Crystal record: Ca4Al4P4CN3 (I4mm)

Ca4Al4P4CN3 was built from CaFePN (P4/nmm; itself a constructed crystal) by replacing 25% of the N by C in an ordered pattern, then replacing Fe by Al.

How was it computed?
We optimised the atoms and lattice with plane-wave PBEsol in our DFT code, keeping the symmetry. We then ran the hybrid HSE06 (our DFT code) on the result. For comparison we relaxed it with the machine-learned potential SevenNet-l3i5.

Computing times, on virtual CPUs of a shared AMD EPYC server
Method | k-points | One run
PBEsol (our DFT code) | 6×6×6 | 69 s on 1 CPU
r2SCAN-L (VASP) | 6×6×6 | not given
r2SCAN (GPAW) | 6×6×6 | not given
HSE06 (our DFT code) | 6×6×6 | 3.6 min on 8 CPUs
SevenNet-l3i5 | n/a | under 1 s on 1 CPU
One run is the wall time to compute the 16-atom cell from scratch, at fixed geometry with those k-points, plus any analysis of its bands, orbitals and charges, which differs between methods.

A machine-learned potential finds that this structure, once disturbed, distorts and gains at least 15 meV per atom. The formation energy's elemental references include diamond-cubic C and orthorhombic P. HSE06 tends to make a metal's bands too wide and its moments too large, so a GGA is often nearer to measurement. The density of states is a broadened average over interpolated bands, and can be 20% or more from the value at the Fermi level itself.

Where are the atoms?
data_Ca4Al4P4CN3
_symmetry_space_group_name_H-M 'I4mm'
_symmetry_Int_Tables_number 107
_cell_length_a 5.341
_cell_length_b 5.341
_cell_length_c 17.788
_cell_angle_alpha 90
_cell_angle_beta 90
_cell_angle_gamma 90
loop_
_atom_site_label
_atom_site_fract_x
_atom_site_fract_y
_atom_site_fract_z
C1 0 0 0.0711
N1 0 0 0.5569
N2 0 0.5 0.4351
P1 0 0 0.1674
P2 0 0 0.6495
P3 0 0.5 0.3419
Ca1 0 0 0.9354
Ca2 0 0 0.4297
Ca3 0 0.5 0.0662
Al1 0.258 0.258 0.2509

What does the calculation predict?
Method | Formation energy (eV/atom) | Volume per atom (Å³) | Density of states within 0.4 eV of E_F (states/eV per atom) | Highest phonon at Γ (cm⁻¹)
PBEsol | −0.479 | 15.86 | 0.32 | 918
HSE06 | n/a | n/a | 0.22 | n/a
SevenNet-l3i5 | −0.477 | 16.95 | n/a | 820

It has no band gap in PBEsol. It has none in HSE06 either.

What is known of its stability?
At 0 K, PBEsol finds it unstable, with imaginary vibration at the zone centre (down to 27i cm⁻¹).